Relaxed structures from a DFT study of an O vacancy near the interface of amorphous La2O3 on amorphous SiO2

They can include metastable forms and reference structures, such as a clean host or a free molecule. Learned potentials proposed many of the starting structures, and made any amorphous part.

A reaction's end (H2La36O123Si35, charge +2), relaxed in r2SCAN:
196
Lattice="11 0 0 0 11 0 0 0 26.0342" pbc="T T T"
La 4.892 10.51 0.104
O 4.678 5.855 0.271
O 5.81 8.188 0.328
La 1.331 0.938 0.393
O 0.892 8.229 0.367
O 7.407 10.916 0.631
O 2.713 3.447 0.716
O 9.962 0.541 0.817
La 8.691 3.07 0.774
O 0.118 3.402 0.893
La 10.241 6.502 0.864
O 2.968 10.504 1.104
La 2.732 7.068 1.399
O 5.921 3.29 1.518
O 8.637 5.017 2.186
O 9.521 8.28 2.515
La 7.275 9.063 2.508
O 5.332 10.642 2.476
O 0.814 6.111 2.576
La 6.191 5.414 2.699
O 1.313 1.217 2.881
O 8.478 2.096 2.882
La 2.296 3.905 3.107
O 3.869 5.674 3.177
La 10.086 0.237 3.251
La 6.276 1.669 3.329
O 2.553 8.325 3.329
La 2.999 10.586 3.468
O 6.285 7.569 3.98
La 0.169 7.67 4.144
La 9.305 4.125 4.311
O 6.731 4.061 4.435
O 8.127 10.185 4.456
O 3.466 2.549 4.625
O 0.599 10.101 4.752
O 10.123 1.835 4.979
O 0.82 4.031 4.952
La 4.009 7.443 5.083
O 6.255 1.453 5.625
La 1.289 1.782 5.588
O 9.301 6.2 5.567
O 3.423 10.001 5.831
La 5.197 3.509 6.147
O 1.614 7.433 6.128
La 7.604 8.314 6.053
La 8.408 0.95 6.313
O 3.932 5.539 6.452
La 1.635 5.206 6.901
La 1.372 9.615 6.932
O 5.475 8.074 6.98
O 8.748 3.052 7.539
O 7.465 10.294 7.619
O 10.566 0.283 7.707
O 1.639 2.78 7.654
La 4.955 10.452 7.675
La 8.811 5.585 7.92
O 6.356 4.836 8.143
O 8.755 7.858 8.096
O 5.069 1.976 8.283
O 10.999 5.141 8.62
O 2.71 10.399 8.598
La 4.891 6.504 8.761
La 10.589 2.603 8.986
O 2.931 5.147 9.07
La 9.321 9.851 9.146
La 7.065 2.837 9.258
La 3.2 2.776 9.37
O 4.98 9.239 9.894
O 8.912 1.294 10.059
O 8.614 4.426 10.179
La 1.192 5.799 10.538
O 0.292 8.644 10.508
La 2.577 9.493 10.687
O 1.212 3.307 10.75
O 6.161 6.532 11.051
O 3.092 7.181 11.142
O 3.094 0.986 11.235
H 4.052 0.893 11.307
O 8.516 9.772 11.413
La 6.403 8.728 11.522
O 6.457 2.265 11.616
O 4.135 3.723 11.607
La 8.1 5.308 12.132
La 8.578 1.107 12.252
Si 5.409 3.159 12.457
H 5.178 10.869 12.548
La 10.301 8.712 12.65
La 2.011 2.619 12.733
La 4.287 6.092 12.736
O 10.63 6.194 12.656
O 0.069 1.423 12.999
O 1.613 9.652 13.024
O 1.919 5.023 13.131
O 6.06 4.449 13.155
O 8.863 3.305 13.255
O 8.191 7.586 13.314
O 4.668 2.145 13.567
Si 4.909 0.564 13.844
Si 0.564 5.585 13.838
O 5.683 7.821 13.777
O 9.624 10.611 14.03
O 3.516 0.023 14.404
Si 10.689 0.742 14.44
Si 7.124 7.746 14.535
Si 2.141 10.132 14.454
O 6.276 0.354 14.676
Si 9.483 3.43 14.733
O 10.811 4.401 14.665
O 0.971 6.786 14.893
O 1.041 0.134 15.15
O 9.993 1.978 15.289
O 2.542 8.836 15.339
O 3.558 6.307 15.376
O 7.399 9.094 15.409
O 7.344 6.52 15.582
O 8.322 4.07 15.682
Si 2.259 7.306 15.73
Si 6.812 10.475 15.966
O 5.651 4.68 16.163
Si 7.242 5.097 16.33
Si 4.254 5.367 16.58
O 7.913 0.318 16.782
O 3.106 4.277 16.921
O 5.504 10.249 16.883
O 2.115 7.276 17.339
O 0.965 2.906 17.737
O 4.502 6.369 17.828
O 7.603 5.158 17.921
Si 8.32 1.14 18.114
O 9.923 1.334 18.188
O 7.588 2.584 18.183
Si 2.378 3.549 18.177
Si 3.368 7.407 18.385
Si 5.204 9.884 18.43
O 3.945 8.893 18.456
O 3.405 2.397 18.642
Si 10.767 2.581 18.787
O 9.761 3.852 18.923
Si 8.138 3.955 18.875
O 6.546 9.186 19.052
O 4.823 0.232 19.239
O 1.97 4.589 19.36
O 7.861 0.381 19.455
Si 3.761 1.31 19.783
O 2.905 6.972 19.843
Si 7.591 9.923 20.06
O 0.403 2.226 20.241
O 2.424 0.535 20.261
O 9.03 9.209 20.298
O 7.597 4.098 20.395
Si 2.525 5.562 20.526
O 4.405 2.161 21.012
Si 1.102 1.019 21.078
O 3.866 4.831 21.051
O 0.359 8.248 21.242
O 0.019 10.837 21.171
Si 10.261 9.43 21.357
O 6.762 10.092 21.432
O 1.513 5.959 21.739
Si 4.398 3.545 21.844
Si 7.444 3.868 21.982
Si 1.357 7.502 22.282
O 2.894 8.089 22.317
O 5.868 3.874 22.395
O 1.643 1.536 22.515
O 8.025 2.429 22.49
O 8.113 5.084 22.8
O 9.569 9.425 22.811
Si 6.294 10.104 22.944
O 3.476 3.378 23.174
O 4.755 9.69 23.232
O 6.383 0.59 23.583
Si 3.866 8.364 23.559
Si 2.436 2.229 23.739
O 0.824 7.78 23.785
O 7.18 9.059 23.799
Si 7.561 1.697 23.873
O 4.87 7.17 23.973
Si 8.762 8.748 24.005
O 8.993 7.167 24.131
Si 8.303 5.698 24.282
O 8.797 0.895 24.568
O 1.304 3.028 24.62
O 3.343 1.389 24.785
O 0.946 10.36 24.755
O 6.991 2.747 24.935
O 3.016 8.676 24.921
Si 1.31 8.843 24.977
O 6.87 5.95 25.05
O 9.222 4.879 25.278
Si 5.582 6.884 25.43
O 9.179 9.376 25.436
La 4.859 3.585 25.592
O 1.35 5.556 25.863
Si 8.827 10.909 25.9
Si 1.324 3.976 26.002

A reaction's end (H2La36O123Si35, charge +2), relaxed in HSE06:
196
Lattice="11 0 0 0 11 0 0 0 26.0342" pbc="T T T"
O 4.564 5.771 0.036
Si 1.352 3.875 0.067
La 4.922 10.433 0.051
O 5.696 8.104 0.3
O 0.951 8.169 0.327
La 1.338 0.856 0.452
O 7.419 10.789 0.61
O 9.975 0.423 0.842
La 8.728 2.979 0.768
O 2.722 3.347 0.838
O 0.112 3.258 0.906
La 10.329 6.44 0.875
O 3.04 10.473 1.095
La 2.804 7.033 1.364
O 6.044 3.281 1.565
O 8.785 4.943 2.212
La 7.242 8.989 2.515
O 5.395 10.582 2.463
O 0.92 6.134 2.573
O 9.5 8.282 2.576
La 6.458 5.312 2.775
O 8.557 2.011 2.872
O 1.284 0.88 2.964
O 4.104 5.732 2.958
La 10.053 0.017 3.273
La 2.709 3.874 3.262
La 6.297 1.59 3.364
O 2.768 8.292 3.381
La 3.155 10.567 3.424
O 6.389 7.475 4.062
O 3.985 2.259 4.159
La 9.591 3.872 4.204
La 0.154 7.544 4.187
O 6.889 4.005 4.538
O 7.968 10.184 4.455
O 0.97 3.694 4.793
La 4.011 7.118 4.941
O 0.331 9.798 4.896
O 10.123 1.627 5.05
La 1.306 1.522 5.593
O 6.244 1.335 5.734
O 3.559 4.95 5.659
O 9.966 5.745 5.666
O 3.013 10.714 6.005
La 5.259 3.413 6.131
O 1.764 7.326 6.063
La 7.426 8.45 6.107
La 8.387 0.92 6.363
La 1.397 5.091 6.701
O 5.305 8.059 6.963
La 1.328 9.411 6.991
O 1.564 2.703 7.615
O 8.69 3.004 7.602
O 7.343 10.26 7.637
La 4.846 10.596 7.571
La 8.825 5.554 7.803
O 10.602 0.164 7.857
O 8.852 7.866 7.876
O 6.113 4.853 8.089
O 5.006 1.93 8.293
O 10.906 5.131 8.601
O 2.983 9.45 8.57
O 2.881 5.293 8.856
La 4.78 6.598 8.872
La 10.598 2.562 8.991
La 9.264 9.816 9.175
La 3.163 2.868 9.313
La 7.011 2.896 9.261
O 8.882 1.341 10.081
O 8.414 4.582 10.117
O 5.116 10.183 10.267
La 1.182 5.868 10.417
H 5.066 0.115 10.506
O 0.179 8.822 10.547
O 1.131 3.54 10.643
La 2.449 9.704 10.729
O 2.647 1.117 10.871
O 6.134 6.805 10.98
O 3.19 7.295 11.081
O 4.131 3.792 11.479
O 8.454 9.795 11.461
O 6.443 2.309 11.6
La 6.411 8.841 11.767
La 8.07 5.388 12.102
La 8.561 1.189 12.251
Si 5.364 3.218 12.376
La 1.982 2.547 12.499
O 10.62 6.279 12.601
H 5.069 10.922 12.611
La 4.197 6.141 12.737
La 10.262 8.78 12.696
O 0.015 1.48 13.007
O 6.005 4.539 13.036
O 1.903 5.077 13.054
O 1.545 9.695 13.081
O 8.831 3.407 13.227
O 8.132 7.637 13.367
O 4.591 2.239 13.493
Si 0.562 5.645 13.768
Si 4.809 0.672 13.862
O 5.648 7.786 13.851
O 9.556 10.7 14.026
O 3.395 0.164 14.412
Si 10.63 0.817 14.45
Si 2.07 10.199 14.503
O 10.774 4.509 14.624
Si 7.087 7.779 14.613
O 6.148 0.469 14.737
Si 9.462 3.53 14.704
O 0.982 6.851 14.829
O 0.939 0.161 15.193
O 9.946 2.075 15.27
O 3.524 6.335 15.37
O 2.531 8.899 15.357
O 7.315 9.197 15.371
O 8.305 4.169 15.658
O 7.358 6.624 15.709
Si 2.24 7.356 15.717
Si 6.737 10.562 15.98
O 5.656 4.754 16.152
Si 7.241 5.159 16.375
Si 4.24 5.404 16.572
O 7.878 0.381 16.759
O 3.127 4.291 16.935
O 5.471 10.288 16.93
O 2.095 7.313 17.325
O 0.981 2.903 17.751
O 4.486 6.416 17.804
O 7.606 5.168 17.96
Si 8.319 1.166 18.102
O 9.922 1.353 18.175
O 7.596 2.608 18.198
Si 2.402 3.535 18.176
Si 3.344 7.428 18.379
O 3.924 8.909 18.485
Si 5.189 9.891 18.469
O 3.424 2.369 18.615
Si 10.776 2.585 18.794
O 9.779 3.862 18.922
Si 8.159 3.963 18.901
O 6.536 9.181 19.061
O 4.823 0.224 19.299
O 7.861 0.375 19.418
O 2.011 4.549 19.381
Si 3.758 1.319 19.795
O 2.891 6.948 19.822
Si 7.61 9.922 20.035
O 9.057 9.221 20.248
O 2.417 0.558 20.272
O 0.388 2.221 20.255
O 7.642 4.081 20.426
Si 2.532 5.55 20.534
O 4.388 2.192 21.007
Si 1.102 1.03 21.102
O 3.861 4.849 21.115
O 0.367 8.25 21.202
O 0.03 10.839 21.187
Si 10.271 9.429 21.326
O 6.821 10.1 21.424
O 1.5 5.96 21.72
Si 4.403 3.548 21.876
Si 7.463 3.833 22.006
Si 1.362 7.507 22.243
O 2.894 8.097 22.256
O 5.887 3.86 22.386
O 1.653 1.538 22.539
O 8.027 2.388 22.516
O 8.145 5.024 22.84
O 9.563 9.392 22.768
Si 6.326 10.075 22.922
O 3.513 3.337 23.217
O 4.776 9.685 23.164
Si 3.886 8.359 23.481
O 6.413 0.539 23.603
O 0.845 7.781 23.747
Si 2.47 2.186 23.777
O 7.193 9.015 23.774
Si 7.57 1.66 23.9
O 4.913 7.179 23.857
Si 8.777 8.699 23.965
O 9.021 7.125 24.083
Si 8.315 5.676 24.304
O 8.809 0.88 24.616
O 1.363 2.965 24.694
O 3.382 1.338 24.808
O 0.983 10.336 24.777
O 3.05 8.66 24.853
Si 1.348 8.817 24.95
O 6.983 2.698 24.959
O 6.883 5.965 25.045
O 9.209 4.878 25.339
Si 5.535 6.832 25.338
O 9.213 9.323 25.387
La 4.86 3.502 25.684
O 1.355 5.452 25.942
Si 8.846 10.83 25.901

A reaction's end (H2La36O123Si35, charge +2), relaxed in HSE06:
196
Lattice="11 0 0 0 11 0 0 0 26.0342" pbc="T T T"
La 4.914 10.453 0.017
Si 1.321 3.878 0.071
O 5.644 8.115 0.256
O 0.905 8.181 0.272
La 1.308 0.837 0.424
O 7.388 10.785 0.555
O 9.933 0.445 0.829
La 8.694 2.988 0.787
O 2.691 3.361 0.845
O 0.073 3.247 0.887
La 10.305 6.457 0.882
O 3.019 10.413 1.035
La 2.773 7.103 1.331
O 5.96 3.332 1.61
O 8.771 4.965 2.202
O 5.381 10.653 2.437
La 7.244 9.062 2.521
O 0.884 6.16 2.571
O 9.508 8.365 2.613
La 6.458 5.371 2.812
O 1.23 0.823 2.871
O 8.496 2.015 2.894
O 4.124 5.86 2.914
La 10.041 0.064 3.271
La 2.764 4.006 3.25
La 6.237 1.663 3.427
O 2.648 8.318 3.366
La 3.143 10.581 3.364
O 6.393 7.533 4.051
O 3.756 2.222 4.217
La 9.669 3.946 4.188
La 0.196 7.608 4.212
O 6.805 4.002 4.534
O 7.939 10.231 4.46
O 1.026 3.795 4.759
La 3.996 7.256 4.95
O 10.198 1.73 5.019
O 0.315 9.881 4.987
La 1.432 1.636 5.466
O 3.617 5.055 5.606
O 9.928 5.796 5.633
O 6.162 1.347 5.791
O 3.167 10.498 5.848
O 1.759 7.447 6.142
La 7.441 8.453 6.094
La 8.414 0.974 6.31
La 5.28 3.546 6.254
La 1.504 5.147 6.763
O 5.277 8.183 6.89
La 1.383 9.606 6.973
La 4.951 10.678 7.408
O 1.633 2.679 7.533
O 8.634 3.006 7.597
O 7.408 10.309 7.587
O 10.532 0.234 7.784
La 8.836 5.554 7.809
O 8.79 7.855 7.912
O 6.303 4.955 8.025
O 5.071 2.07 8.29
O 10.948 5.007 8.59
O 2.883 5.549 8.747
O 2.817 10.781 8.661
La 10.599 2.535 8.871
La 4.857 6.718 8.95
La 9.303 9.815 9.119
La 3.072 2.099 9.347
La 7.019 2.968 9.32
H 6.604 0.115 9.798
O 4.885 9.018 9.927
O 8.895 1.374 10.06
H 6.046 0.387 10.217
O 8.454 4.592 10.157
La 1.327 5.645 10.402
O 0.25 8.901 10.445
O 1.251 3.247 10.592
La 2.586 9.617 10.696
O 6.155 6.612 11.099
O 3.1 7.12 11.181
O 2.94 0.859 11.373
O 8.463 9.761 11.378
O 4.12 3.653 11.568
La 6.343 8.768 11.577
O 6.402 2.151 11.747
La 8.107 5.373 12.146
La 8.596 1.117 12.197
Si 5.38 3.165 12.441
La 1.988 2.506 12.582
O 10.642 6.241 12.597
La 10.294 8.733 12.567
La 4.239 6.083 12.757
O 10.995 1.401 12.949
O 1.605 9.567 13.042
O 6.046 4.465 13.089
O 1.897 4.978 13.067
O 8.837 3.324 13.221
O 8.172 7.627 13.323
O 4.605 2.288 13.741
Si 0.566 5.587 13.76
O 5.664 7.842 13.809
O 9.63 10.582 14.043
Si 4.792 0.844 14.295
Si 10.665 0.749 14.403
O 3.543 10.941 14.371
Si 7.11 7.754 14.54
Si 2.088 10.083 14.453
O 6.242 0.349 14.64
O 10.766 4.453 14.614
Si 9.474 3.451 14.687
O 0.999 6.768 14.842
O 1.064 0.18 15.091
O 9.992 1.999 15.247
O 3.557 6.296 15.366
O 2.509 8.839 15.387
O 7.374 9.108 15.426
O 7.345 6.538 15.591
O 8.315 4.078 15.655
Si 2.247 7.281 15.721
Si 6.826 10.48 15.988
O 5.669 4.677 16.142
Si 7.257 5.106 16.324
Si 4.266 5.353 16.558
O 7.909 0.373 16.746
O 3.142 4.24 16.9
O 5.479 10.359 16.866
O 2.118 7.231 17.328
O 0.979 2.896 17.739
O 4.521 6.356 17.796
O 7.623 5.169 17.912
Si 8.326 1.173 18.102
O 9.926 1.348 18.187
O 7.601 2.614 18.176
Si 2.399 3.53 18.16
Si 3.385 7.385 18.352
O 3.956 8.877 18.369
Si 5.186 9.896 18.406
O 3.408 2.356 18.61
Si 10.78 2.589 18.792
O 9.783 3.865 18.904
Si 8.164 3.977 18.877
O 6.552 9.203 18.965
O 4.786 0.203 19.254
O 2.018 4.582 19.33
O 7.831 0.391 19.408
Si 3.738 1.301 19.79
O 2.964 6.953 19.817
Si 7.596 9.92 19.997
O 9.049 9.237 20.198
O 2.398 0.543 20.268
O 0.398 2.235 20.25
O 7.647 4.101 20.4
Si 2.546 5.556 20.507
O 4.385 2.162 20.996
Si 1.089 1.031 21.104
O 3.848 4.814 21.087
O 0.358 8.266 21.145
O 0.001 10.854 21.179
Si 10.254 9.433 21.294
O 6.773 10.04 21.368
O 1.498 5.978 21.669
Si 4.399 3.526 21.862
Si 7.461 3.859 21.986
Si 1.349 7.525 22.194
O 2.874 8.13 22.208
O 5.883 3.854 22.348
O 1.646 1.541 22.534
O 8.04 2.429 22.511
O 9.53 9.364 22.723
O 8.116 5.06 22.823
Si 6.305 10.087 22.881
O 4.751 9.716 23.136
O 3.511 3.328 23.203
Si 3.864 8.382 23.439
O 6.412 0.568 23.512
O 0.815 7.786 23.691
Si 2.461 2.192 23.777
O 4.9 7.206 23.798
O 7.173 9.047 23.754
Si 7.555 1.681 23.879
Si 8.751 8.709 23.947
O 8.974 7.136 24.101
Si 8.269 5.684 24.305
O 8.793 0.893 24.584
O 1.356 2.978 24.687
O 0.953 10.343 24.718
O 3.37 1.342 24.806
O 3.014 8.658 24.803
Si 1.315 8.824 24.897
O 6.944 2.685 24.959
O 6.822 5.954 25.026
O 9.157 4.882 25.34
Si 5.481 6.844 25.296
O 9.211 9.346 25.352
La 4.828 3.53 25.704
Si 8.823 10.845 25.87
O 1.308 5.456 25.951
O 4.473 5.798 25.994
